Relaxed crystal structures

NaCa3Rh3H12 (R-3m), relaxed in r2SCAN:
{"group": "R-3m", "cell": {"a": 11.965, "c": 5.568}, "sites": [["Na", "3b", 0, 0, 0.5], ["Ca", "9e", 0.5, 0, 0], ["Rh", "9d", 0.5, 0, 0.5], ["H", "18g", 0.2037, 0, 0.5], ["H", "18h", 0.0977, -0.0977, -0.0121]]}

NaCa3Rh3H12 (R-3m), relaxed in r2SCAN:
{"group": "R-3m", "cell": {"a": 10.225, "c": 6.205}, "sites": [["Na", "3b", 0, 0, 0.5], ["Ca", "9d", 0.5, 0, 0.5], ["Rh", "9e", 0.5, 0, 0], ["H", "18g", 0.2492, 0, 0.5], ["H", "18h", 0.0909, -0.0909, 0.1707]]}

Na2Ca2Rh3H12 (Fmmm), relaxed in r2SCAN:
{"group": "Fmmm", "cell": {"a": 10.052, "b": 10.127, "c": 7.172}, "sites": [["Na", "8d", 0.25, 0, 0.25], ["Ca", "8c", 0, 0.25, 0.25], ["Rh", "4b", 0, 0, 0.5], ["Rh", "8e", 0.25, 0.25, 0], ["H", "8i", 0, 0, 0.2675], ["H", "16o", 0.1271, 0.1395, 0], ["H", "16o", 0.3727, 0.1226, 0], ["H", "8f", 0.25, 0.25, 0.25]]}

NaCa2Rh2H9 (P-3m1), relaxed in PBEsol:
{"group": "P-3m1", "cell": {"a": 5.038, "c": 6.137}, "sites": [["Na", "1a", 0, 0, 0], ["Ca", "2d", "1/3", "2/3", 0.6663], ["Rh", "2d", "1/3", "2/3", 0.1716], ["H", "3e", 0.5, 0, 0], ["H", "6i", 0.1768, 0.8232, 0.3298]]}

BaCaRh2H6 (Fm-3m), relaxed in PBEsol:
{"group": "Fm-3m", "cell": {"a": 7.503}, "sites": [["Ba", "4a", 0, 0, 0], ["Ca", "4b", 0.5, 0.5, 0.5], ["Rh", "8c", 0.25, 0.25, 0.25], ["H", "24d", 0, 0.25, 0.25]]}

Ba2Ca2Rh3H12 (Fmmm), relaxed in PBEsol:
{"group": "Fmmm", "cell": {"a": 10.414, "b": 10.965, "c": 7.497}, "sites": [["Ba", "8d", 0.25, 0, 0.25], ["Ca", "8c", 0, 0.25, 0.25], ["Rh", "4b", 0, 0, 0.5], ["Rh", "8e", 0.25, 0.25, 0], ["H", "8i", 0, 0, 0.2739], ["H", "16o", 0.1259, 0.1494, 0], ["H", "16o", 0.3795, 0.1303, 0], ["H", "8f", 0.25, 0.25, 0.25]]}

RaCaRh2H6 (Fm-3m), relaxed in r2SCAN:
{"group": "Fm-3m", "cell": {"a": 7.67}, "sites": [["Ra", "4a", 0, 0, 0], ["Ca", "4b", 0.5, 0.5, 0.5], ["Rh", "8c", 0.25, 0.25, 0.25], ["H", "24d", 0, 0.25, 0.25]]}

RaCaRh2H6 (P4/mmm), relaxed in r2SCAN:
{"group": "P4/mmm", "cell": {"a": 3.777, "c": 7.832}, "sites": [["Ra", "1a", 0, 0, 0], ["Ca", "1b", 0, 0, 0.5], ["Rh", "2h", 0.5, 0.5, 0.2778], ["H", "1c", 0.5, 0.5, 0], ["H", "1d", 0.5, 0.5, 0.5], ["H", "4i", 0, 0.5, 0.2816]]}

Ca2CoRhH6 (Fm-3m), relaxed in r2SCAN:
{"group": "Fm-3m", "cell": {"a": 7.15}, "sites": [["Ca", "8c", 0.25, 0.25, 0.25], ["Rh", "4a", 0, 0, 0], ["Co", "4b", 0.5, 0.5, 0.5], ["H", "24e", 0.2577, 0, 0]]}

BaCa3Rh3H12 (R-3m), relaxed in PBEsol:
{"group": "R-3m", "cell": {"a": 10.611, "c": 6.184}, "sites": [["Ba", "3b", 0, 0, 0.5], ["Ca", "9d", 0.5, 0, 0.5], ["Rh", "9e", 0.5, 0, 0], ["H", "18g", 0.255, 0, 0.5], ["H", "18h", 0.0944, -0.0944, 0.1628]]}

BaCaRh2H6 (P4/mmm), relaxed in r2SCAN:
{"group": "P4/mmm", "cell": {"a": 3.752, "c": 7.65}, "sites": [["Ba", "1a", 0, 0, 0], ["Ca", "1b", 0, 0, 0.5], ["Rh", "2h", 0.5, 0.5, 0.2708], ["H", "1c", 0.5, 0.5, 0], ["H", "1d", 0.5, 0.5, 0.5], ["H", "4i", 0, 0.5, 0.2739]]}

Ca2NiRhH6 (Fm-3m), relaxed in PBEsol:
{"group": "Fm-3m", "cell": {"a": 7.101}, "sites": [["Ca", "8c", 0.25, 0.25, 0.25], ["Rh", "4a", 0, 0, 0], ["Ni", "4b", 0.5, 0.5, 0.5], ["H", "24e", 0.2546, 0, 0]]}

BaCaRh2H6 (P4mm), relaxed in r2SCAN:
{"group": "P4mm", "cell": {"a": 3.633, "c": 8.359}, "sites": [["Ba", "1a", 0, 0, 0], ["Ca", "1a", 0, 0, 0.507], ["Rh", "1b", 0.5, 0.5, 0.2891], ["Rh", "1b", 0.5, 0.5, 0.7167], ["H", "1b", 0.5, 0.5, 0.087], ["H", "1b", 0.5, 0.5, 0.4972], ["H", "2c", 0.5, 0, 0.2889], ["H", "2c", 0.5, 0, 0.7277]]}
